Relaxed structures from a DFT study of a free-standing (001) film of 6 cation layers cut from antipolar orthorhombic (Pbca) Hf0.5Zr0.5O2; indexed on a 10.0 × 5.2 × 5.1 Å cell, Hf and Zr in alternate planes, in-plane lattice relaxed, with areas as cut, bare

They can include metastable forms, forms that only their symmetry keeps from distorting, and reference structures, such as a clean host or a free molecule. Many lattices were held, and may come from another functional. Learned potentials proposed many of the starting structures, and made any amorphous part.

A film (12 Hf, 48 O and 12 Zr atoms), relaxed in r2SCAN+rVV10 with the lattice free:
72
Lattice="5.2288 -0.0002 0 -0.0005 9.9733 0 0 0 29" pbc="T T F"
O 1.546 4.999 7.007
O 4.22 9.96 7.002
O 1.838 1.877 7.658
O 4.46 3.065 7.742
Zr 2.592 3.642 8.138
Hf 0.007 1.3 8.179
Zr 3.012 8.951 8.198
Hf 0.398 6.004 8.259
O 4.568 7.794 8.727
O 1.947 7.139 8.796
O 3.935 5.213 9.309
O 1.322 9.753 9.288
O 3.85 0.257 9.507
O 1.246 4.716 9.525
O 0.56 2.042 10.179
O 3.152 2.897 10.203
Hf 2.356 1.126 10.735
Zr 4.96 3.801 10.718
Hf 2.482 6.12 10.663
Zr 5.098 8.781 10.655
O 0.675 7.034 11.297
O 3.283 7.877 11.267
O 1.246 9.711 11.94
O 3.977 0.22 11.962
O 1.366 4.746 11.977
O 3.868 5.226 11.954
O 1.94 2.032 12.65
O 4.567 2.895 12.675
Hf 0.201 6.097 13.208
Zr 2.814 8.796 13.208
Hf 0.153 1.118 13.259
Zr 2.763 3.803 13.255
O 1.972 7.04 13.836
O 4.6 7.864 13.805
O 3.852 0.219 14.506
O 1.235 4.742 14.52
O 3.969 5.206 14.494
O 1.356 9.73 14.48
O 0.619 2.053 15.164
O 3.219 2.878 15.196
Hf 2.439 6.104 15.742
Zr 5.058 8.789 15.745
Hf 2.391 1.109 15.793
Zr 5.006 3.809 15.792
O 3.254 7.881 16.325
O 0.652 7.019 16.35
O 3.953 0.239 17.046
O 3.843 5.206 17.038
O 1.226 9.732 17.023
O 1.345 4.724 17.06
O 1.916 2.047 17.703
O 4.537 2.889 17.732
Hf 0.109 1.132 18.338
Zr 2.721 3.794 18.345
Hf 0.236 6.112 18.265
Zr 2.862 8.786 18.282
O 2.033 7.027 18.821
O 4.669 7.883 18.797
O 3.972 5.241 19.493
O 1.347 9.701 19.475
O 3.887 0.225 19.691
O 1.27 4.765 19.712
O 0.646 2.151 20.206
O 3.254 2.807 20.271
Hf 2.196 1.015 20.741
Zr 4.811 3.962 20.801
Hf 2.587 6.284 20.821
Zr 0.002 8.626 20.862
O 0.756 6.862 21.342
O 3.362 8.05 21.258
O 1.049 0.01 21.993
O 3.603 4.971 21.998
